Relaxed structures: amorphous C65Si25N10 at 3.108 g/cm³

A learned potential made each cell by melting and quenching, and DFT then relaxed it at 0 K.

A cell of the glass, at a fixed density (65 C, 10 N and 25 Si atoms), relaxed in r2SCAN+rVV10:
100
Lattice="9.5357 0 0 0 9.5357 0 0 0 9.5357" pbc="T T T"
C 1.602 1.018 0.04
C 7.717 9.518 0.097
C 6.962 7.17 0.16
C 4.625 5.759 0.332
Si 3.482 1.471 0.378
C 2.617 7.931 0.375
Si 6.372 2.996 0.636
C 5.338 9.197 0.59
C 6.668 8.551 0.764
Si 2.907 3.567 0.898
C 0.212 2.806 1.043
Si 7.644 5.662 1.143
Si 1.584 9.23 1.286
C 4.843 0.663 1.393
Si 1.116 5.287 1.367
Si 3.619 6.814 1.445
N 9.175 5.901 1.836
Si 8.239 2.394 1.852
C 1.129 3.497 1.867
N 0.031 8.688 1.855
Si 7.977 9.275 1.869
N 2.434 5.887 2.238
N 6.383 5.346 2.267
C 3.795 3.627 2.646
Si 5.609 3.846 2.627
N 4.705 7.54 2.583
Si 9.364 7.292 2.77
C 2.438 0.279 2.882
C 5.041 0.969 2.873
Si 6.15 6.783 3.117
C 0.528 3.657 3.247
C 7.549 0.754 3.288
Si 3.457 1.906 3.297
C 8.723 3.264 3.299
Si 4.122 8.991 3.307
N 7.778 7.38 3.39
Si 2.854 4.866 3.595
C 6.218 1.349 3.743
N 1.024 7.468 3.92
C 6.347 3.019 4.154
C 1.215 4.331 4.287
Si 1.495 9.145 4.315
C 8.358 0.794 4.37
C 7.903 3.258 4.502
N 3.416 5.948 4.751
N 6.101 6.311 4.752
Si 7.816 6.354 4.851
C 3.129 2.312 5.019
C 9.474 0.176 5.104
C 6.039 0.808 5.142
Si 2.065 6.924 5.105
C 4.161 8.674 5.127
C 8.41 4.498 5.309
C 8.149 1.902 5.353
C 5.528 3.271 5.433
Si 4.678 6.861 5.408
C 0.474 4.419 5.6
C 2.724 8.606 5.647
C 5.077 0.051 5.792
Si 1.462 2.721 5.757
C 4.127 2.934 5.769
C 0.013 1.521 5.894
C 6.928 1.365 6.055
C 8.504 7.402 6.146
C 8.972 8.693 6.175
C 6.196 3.933 6.451
C 7.583 4.461 6.53
C 1.454 6.47 6.677
C 0.979 5.2 6.819
N 4.789 6.587 7.009
C 5.254 0.179 7.212
C 3.685 3.104 7.187
C 2.521 8.684 7.171
C 0.005 1.116 7.329
C 6.464 1.099 7.357
C 7.427 5.617 7.365
C 8.051 6.827 7.369
C 8.972 9.331 7.425
C 2.283 2.66 7.454
C 5.575 4.395 7.615
C 1.869 7.436 7.624
Si 1.829 0.757 7.789
Si 4.757 1.825 8.058
C 4.34 4.075 8.076
C 4.951 7.135 8.124
Si 8.657 3.906 8.18
C 0.893 4.71 8.214
C 9.077 2.102 8.355
C 6.463 5.247 8.39
C 7.888 7.524 8.553
Si 4.173 8.741 8.58
C 8.385 8.79 8.584
C 1.669 3.321 8.679
Si 7.364 1.511 8.873
C 1.836 7.03 8.966
C 5.773 6.369 9.088
C 1.311 5.753 9.189
C 0.711 2.311 9.332
C 7.356 4.417 9.387
C 3.987 4.644 9.377

A cell of the glass, at a fixed density (65 C, 10 N and 25 Si atoms), relaxed in r2SCAN+rVV10:
100
Lattice="9.5357 0 0 0 9.5357 0 0 0 9.5357" pbc="T T T"
Si 2.338 2.051 0.029
C 2.143 6.198 0.195
Si 5.605 3.255 0.256
Si 2.101 8.138 0.331
C 9.056 8.44 0.254
C 3.528 9.496 0.326
C 7.379 2.733 0.409
Si 0.43 3.897 0.373
C 0.567 5.834 0.353
C 0.778 1.17 0.586
C 7.685 8.158 0.574
C 6.82 9.184 0.811
Si 5.51 6.403 0.94
C 7.297 6.835 1.022
N 5.141 4.68 1.167
Si 4.443 1.38 1.345
N 2.857 5.969 1.44
C 0.462 8.017 1.398
C 3.12 2.677 1.656
C 0.099 6.549 1.747
C 0.513 0.985 1.942
C 8.117 6.252 1.919
Si 3.613 4.457 1.984
N 4.938 7.536 2.138
C 0.075 3.515 2.23
Si 7.703 3.467 2.194
Si 6.039 8.84 2.395
C 0.54 9.106 2.503
Si 3.322 7.29 2.595
C 7.364 5.286 2.811
C 5.336 0.905 2.931
C 0.486 2.156 2.856
C 0.772 5.918 2.899
C 0.599 4.602 3.114
Si 2.316 2.256 3.203
C 2.008 8.861 3.361
N 7.258 8.297 3.523
Si 6.732 2.013 3.661
C 6.486 5.631 3.826
Si 8.739 9.029 3.832
C 3.508 4.684 3.872
C 3.128 6.188 4.035
C 1.603 6.486 4.046
C 2.45 0.641 4.076
C 0.007 1.992 4.366
Si 4.32 0.497 4.452
C 8.262 1.144 4.499
C 2.481 3.62 4.499
C 1.028 4.265 4.524
C 1.69 7.924 4.461
Si 6.403 7.393 4.723
Si 5.17 4.62 4.785
C 9.391 3.4 4.928
N 4.942 8.442 4.99
C 5.947 2.877 5.149
C 1.23 1.276 5.152
C 1.089 5.664 5.183
C 0.605 8.413 5.252
C 8.288 3.992 5.499
C 9.282 6.163 5.578
C 5.115 1.645 5.66
Si 3.547 7.13 5.688
C 8.203 5.384 5.775
C 9.302 7.522 5.899
C 0.778 0.143 6.039
C 7.888 0.89 5.994
C 7.106 3.278 6.148
Si 2.122 2.63 6.16
C 4.896 5.862 6.219
N 1.986 6.003 6.288
Si 6.189 9.527 6.31
C 7.05 7.869 6.591
C 7.822 2.162 6.73
C 8.885 0.121 6.829
Si 6.768 6.036 6.906
C 8.559 8.158 6.979
N 3.504 8.297 7.126
Si 2.197 9.388 7.207
C 1.919 5.164 7.305
N 2.874 1.506 7.444
Si 4.607 1.918 7.366
C 1.538 3.819 7.396
C 6.604 4.125 7.376
C 8.555 2.206 7.88
Si 4.399 5.356 7.944
N 5.638 0.51 8.024
C 5.248 3.611 8.003
C 8.738 0.768 8.22
C 7.746 4.396 8.321
C 8.074 5.726 8.323
C 9.429 7.704 8.28
Si 4.522 8.538 8.531
C 1.097 8.696 8.469
C 2.616 5.225 8.637
C 9.289 6.334 8.747
C 2.001 3.726 8.824
C 8.459 3.279 8.92
N 4.972 6.841 8.894
C 0.168 0.162 9.201
Si 7.078 0.965 9.18

A cell of the glass, at a fixed density (65 C, 10 N and 25 Si atoms), relaxed in r2SCAN+rVV10:
100
Lattice="9.5357 0 0 0 9.5357 0 0 0 9.5357" pbc="T T T"
N 1.429 1.055 0.302
C 5.06 4.444 0.509
C 3.731 4.802 0.51
N 2.649 8.035 0.666
C 1.55 4.125 0.835
Si 8.379 7.739 0.761
Si 4.078 8.964 0.797
C 8.759 1.909 0.906
Si 7.592 3.172 0.858
Si 0.29 5.416 1.095
Si 0.956 2.388 1.251
C 2.852 4.575 1.514
N 8.313 4.639 1.491
N 3.868 0.924 1.728
N 7.129 7.037 1.738
N 6.251 2.895 1.922
C 5.587 4.209 1.909
N 9.089 8.795 1.91
N 4.532 7.832 2.116
N 6.561 0.298 2.165
Si 8.286 0.733 2.193
Si 7.009 5.445 2.21
Si 2.765 7.399 2.216
Si 5.352 1.538 2.424
C 1.137 6.344 2.511
Si 6.148 8.182 2.552
Si 2.583 0.653 2.904
C 3.315 4.579 2.882
C 1.194 1.855 3.005
C 4.621 4.288 3.073
Si 0.431 7.925 3.117
N 1.961 8.666 3.093
C 9.302 1.549 3.635
C 1.136 5.458 3.651
C 2.371 4.745 3.974
C 7.02 5.5 4.025
C 8.75 2.835 4.244
Si 1.738 3.07 4.182
C 4.812 1.614 4.298
C 3.678 0.647 4.514
C 7.391 2.907 4.545
C 5.033 4.09 4.521
C 0.073 5.098 4.46
C 8.845 7.327 4.484
C 6.551 8.009 4.486
C 8.412 5.914 4.627
C 6.032 6.641 4.634
C 7.95 8.333 4.629
C 6.571 4.154 4.657
C 4.298 8.876 4.728
C 5.953 0.873 4.755
C 5.639 9.049 4.821
C 7.118 1.516 4.873
C 0.175 3.677 4.907
C 4.638 6.521 4.875
Si 8.607 0.475 5.026
C 3.707 7.614 4.971
C 4.545 2.804 5.182
C 4.302 5.203 5.407
C 2.373 7.66 5.391
C 2.776 1.169 5.494
C 3.004 2.584 5.456
C 2.79 4.926 5.48
Si 6.938 5.428 6.033
Si 1.812 9.243 6.102
Si 1.594 6.252 6.24
C 2.494 3.66 6.352
C 0.115 0.342 6.549
C 5.263 2.765 6.647
Si 0.523 3.373 6.736
C 5.087 5.187 6.718
Si 7.075 2.541 6.996
C 0.539 1.624 7.353
C 4.683 1.689 7.496
C 4.821 3.959 7.487
C 6.852 0.831 7.622
C 7.461 6.196 7.598
C 5.002 6.312 7.618
Si 9.054 7.099 7.594
C 9.115 8.987 7.638
C 3.316 3.555 7.65
C 3.774 6.952 7.808
C 2.487 8.965 7.803
C 5.508 0.617 7.867
Si 8.242 4.439 7.861
C 2.452 6.295 7.897
C 3.796 8.323 7.905
C 3.505 2.144 8.02
C 6.177 6.74 8.19
C 7.835 0.097 8.292
Si 2.146 1.104 8.345
C 4.983 8.934 8.555
C 6.927 3.423 8.751
C 5.603 3.996 8.841
Si 2.507 4.693 8.786
C 6.142 8.018 8.765
Si 1.675 7.642 8.91
Si 9.342 0.989 8.979
C 7.355 8.566 9.111
C 0.116 6.767 9.4

A cell of the glass, at a fixed density (65 C, 10 N and 25 Si atoms), relaxed in r2SCAN+rVV10:
100
Lattice="9.5357 0 0 0 9.5357 0 0 0 9.5357" pbc="T T T"
Si 8.057 2.615 0.012
C 5.664 6.05 0.176
C 5.568 7.505 0.241
C 4.238 8.104 0.244
C 3.36 0.696 0.34
C 1.018 6.637 0.332
C 7.241 4.24 0.523
Si 1.688 3.099 0.697
C 9.106 6.337 0.65
C 8.843 8.693 0.789
C 2.403 9.306 1.137
Si 9.074 4.551 1.194
Si 6.019 1.314 1.31
C 5.111 2.976 1.262
C 3.407 8.05 1.533
C 7.857 1.593 1.573
C 6.137 4.089 1.566
C 5.407 5.493 1.609
C 8.252 0.153 1.742
C 1.606 6.253 1.728
C 8.922 7.438 1.671
C 1.378 4.737 1.81
C 3.045 6.588 1.83
C 3.922 5.497 1.972
C 1.483 2.01 2.147
C 2.038 0.642 2.347
C 4.099 3.014 2.394
C 3.443 4.208 2.53
N 5.244 0.538 2.558
C 0.526 7.185 2.742
C 7.885 2.489 2.827
C 8.397 3.879 2.786
C 7.852 7.507 2.781
C 6.854 3.684 2.873
Si 6.098 6.732 2.925
C 7.891 9.066 2.927
C 2.027 4.188 3.041
Si 4.626 8.52 2.972
Si 3.751 1.261 3.117
C 1.597 2.77 3.26
C 1.421 0.049 3.543
C 8.85 6.647 3.694
C 0.989 8.292 3.673
C 7.697 0.367 4.078
C 8.003 1.723 4.076
Si 8.975 4.81 4.217
N 3.816 9.36 4.281
N 6.033 5.892 4.458
C 1.754 2.212 4.592
Si 6.23 4.166 4.566
C 1.392 0.85 4.731
Si 1.671 4.813 4.716
C 8.971 7.26 4.996
N 2.93 5.944 5.108
C 0.619 8.024 5.09
C 8.345 2.445 5.31
N 4.808 3.533 5.393
C 7.887 3.886 5.475
C 1.936 3.201 5.585
Si 6.941 0 5.674
N 5.656 8.431 5.843
Si 6.17 6.82 5.922
Si 4.071 9.098 5.922
Si 3.931 4.928 6.128
Si 1.973 7.058 6.051
C 8.03 7.261 6.079
Si 0.41 0.196 6.257
C 9.059 1.862 6.334
N 6.412 1.371 6.538
Si 4.97 2.264 6.599
N 3.771 1.048 6.722
C 8.165 8.617 6.715
N 3.219 7.943 6.835
C 8.128 4.301 6.924
C 2.001 3.12 7.038
C 0.888 6.057 6.986
C 5.333 5.712 7.106
Si 8.743 6.032 7.323
Si 0.079 3.232 7.459
C 2.854 4.28 7.663
Si 2.48 1.444 7.796
Si 6.526 4.451 7.833
N 1.229 0.184 7.923
C 7.997 8.998 7.994
Si 7.083 1.124 8.115
C 5.18 3.186 8.156
Si 3.499 7.143 8.35
Si 1.813 5.721 8.439
C 4.086 4.213 8.555
C 4.672 5.674 8.558
C 8.138 6.557 9.051
C 6.984 5.527 9.248
C 7.869 8.13 9.176
C 5.879 0.262 9.307
C 0.169 3.351 9.27
C 3.115 2.105 9.441
C 4.359 3.035 9.444
C 6.477 8.435 9.518
Si 1.041 8.703 9.472
C 4.436 9.525 9.461

A cell of the glass, at a fixed density (65 C, 10 N and 25 Si atoms), relaxed in r2SCAN+rVV10:
100
Lattice="9.5357 0 0 0 9.5357 0 0 0 9.5357" pbc="T T T"
Si 7.435 5.548 0.089
N 3.925 8.309 0.137
Si 4.536 0.47 0.166
Si 0.706 5.472 0.199
C 6.37 6.998 0.173
Si 8.986 7.944 0.242
C 1.315 0.13 0.625
Si 3.516 5.13 0.636
N 8.855 6.302 0.647
C 7.959 0.702 0.695
C 0.297 3.676 0.675
C 1.933 1.453 0.764
C 7.203 9.118 0.85
N 6.762 4.348 1.131
Si 8.126 3.331 1.426
C 1.97 6.017 1.363
C 0.615 8.807 1.417
C 6.27 7.201 1.618
Si 3.133 7.574 1.558
C 4.943 1.345 1.949
C 8.15 1.551 1.853
C 0.989 3.37 1.889
C 1.839 2.208 2.019
C 6.55 8.477 1.966
C 5.588 6.126 2.279
C 4.227 6.229 2.311
C 4.28 2.669 2.403
C 6.198 4.774 2.438
C 3.235 8.951 2.709
C 1.588 5.507 2.781
Si 0.198 1.341 2.878
Si 6.671 1.325 2.924
C 2.957 2.594 2.915
C 0.685 9.112 2.883
C 4.555 0.166 2.981
C 0.64 4.183 3.016
C 5.065 3.821 3.055
C 8.512 3.985 3.155
C 6.01 9.111 3.181
C 7.346 4.88 3.436
C 2.084 9.338 3.398
Si 3.43 4.99 3.486
C 0.936 6.401 3.712
Si 9.441 7.881 4.009
C 2.564 3.322 4.1
C 1.132 3.538 4.308
C 6.34 8.256 4.317
C 8.484 3.065 4.424
C 2.271 0.6 4.515
C 0.178 2.259 4.469
C 7.619 7.819 4.493
Si 4.026 0.914 4.595
C 7.259 2.177 4.575
Si 5.872 3.381 4.654
C 0.581 5.937 4.942
N 3.632 5.338 5.162
Si 7.475 5.341 5.152
C 0.644 4.526 5.421
C 5.379 7.99 5.416
C 0.21 1.314 5.648
C 4.674 2.31 5.553
C 8.691 4.064 5.622
C 1.551 0.818 5.737
Si 3.502 3.656 5.657
C 7.938 7.022 5.747
C 9.507 7.072 5.735
C 7.316 1.306 5.785
N 6.082 4.617 5.836
C 4.621 9.203 5.858
Si 4.137 6.685 6
C 8.562 0.905 6.339
C 3.338 8.977 6.497
Si 5.605 1.111 6.553
C 2.803 7.722 6.664
C 2.415 0.579 6.774
Si 6.559 7.656 6.793
Si 1.397 4.418 7.132
Si 1.04 7.369 7.179
N 2.995 3.914 7.254
Si 8.419 3.575 7.418
Si 5.98 4.732 7.504
N 5.233 6.406 7.463
C 8.485 0.157 7.731
N 0.524 3.099 7.68
N 7.609 5.033 8.016
C 7.002 9.055 8.011
N 1.098 5.822 8.075
C 2.189 0.758 8.155
C 0.155 8.687 8.174
C 5.867 0.72 8.35
C 5.374 3.223 8.327
C 6.302 2.183 8.535
C 7.676 2.404 8.593
Si 3.65 3.222 8.692
C 1.242 9.509 8.741
C 8.495 1.206 8.905
Si 0.552 2.204 9.12
Si 4.651 6.868 9.062
C 3.009 1.515 9.183
C 7.168 8.203 9.252

A cell of the glass, at a fixed density (65 C, 10 N and 25 Si atoms), relaxed in r2SCAN+rVV10:
100
Lattice="9.5357 0 0 0 9.5357 0 0 0 9.5357" pbc="T T T"
C 3.312 3.571 0.008
C 1.083 1.206 0.105
C 9.182 5.835 0.12
Si 3.757 0.198 0.225
C 6.963 0.447 0.364
C 3.972 4.683 0.44
C 8.227 1.385 0.52
C 4.736 7.344 0.542
C 7.727 2.864 0.685
C 2.058 3.502 0.726
C 9.011 7.255 0.701
C 7.489 7.419 0.827
C 1.261 2.456 0.947
C 3.287 7.036 0.93
C 0.616 9.506 0.89
Si 6.01 1.958 1.057
C 1.747 4.923 1.139
N 4.351 1.416 1.345
C 6.872 8.748 1.328
C 3.142 5.506 1.405
C 8.993 0.743 1.637
C 2.903 8.424 1.581
C 5.611 7.945 1.775
C 1.43 8.733 1.937
Si 7.969 4.044 2.091
C 6.49 6.773 2.172
C 0.445 7.509 2.167
Si 0.306 2.112 2.455
C 6.232 4.258 2.491
Si 0.804 5.72 2.526
C 5.745 5.514 2.699
C 5.967 2.794 2.804
N 8.701 5.405 2.754
Si 8.008 9.322 2.789
Si 4.273 8.518 2.884
Si 4.387 1.913 2.996
C 1.561 9.453 3.242
Si 3.218 4.768 3.31
C 9.06 7.903 3.37
N 8.76 3.088 3.492
Si 7.759 6.648 3.474
C 1.276 1.181 3.615
N 4.624 0.417 3.806
N 3.4 3.081 3.778
C 4.682 5.794 3.792
N 1.57 5.014 3.904
Si 7.142 2.496 4.159
C 4.448 7.252 4.245
C 7.569 0.69 4.392
C 1.632 8.685 4.438
Si 0.352 4.036 4.723
C 0.29 8.122 4.701
Si 5.95 0.053 4.875
C 0.88 1.258 5.014
C 6.938 6.686 5.116
C 5.809 7.763 5.073
N 6.455 3.688 5.302
Si 5.672 5.264 5.267
Si 2.917 7.798 5.318
Si 2.965 2.73 5.434
Si 9.047 0.136 5.515
C 1.085 2.539 5.641
N 8.875 4.823 5.838
C 0.403 7.177 5.865
N 5.635 1.087 6.194
C 1.654 6.864 6.283
Si 8.353 6.434 6.354
Si 3.954 0.897 6.535
N 3.733 8.75 6.463
Si 7.507 4.149 6.565
C 2.917 4.064 6.684
C 4.636 5.915 6.659
Si 5.081 7.724 6.83
C 3.423 5.389 6.945
C 0.957 2.59 7.185
C 1.702 3.88 7.456
C 2.203 6.147 7.468
Si 6.443 1.564 7.596
C 7.862 2.816 7.683
Si 1.765 0.951 7.945
C 9.205 2.332 7.859
Si 8.926 9.277 7.924
C 7.539 6.059 8.011
C 1.407 5.043 8.111
C 3.528 1.35 8.241
C 6.077 8.304 8.294
C 6.996 9.533 8.424
C 5.358 2.822 8.462
C 3.948 2.683 8.614
C 6.036 3.966 8.85
C 6.717 7.008 8.895
C 9.269 1.467 8.965
C 7.575 3.733 8.985
C 8.187 5.155 8.961
Si 1.985 7.215 9.043
C 4.79 8.443 9.099
C 0.242 8.321 9.405
C 5.272 5.012 9.467
C 1.032 5.498 9.464
C 5.578 6.313 9.492
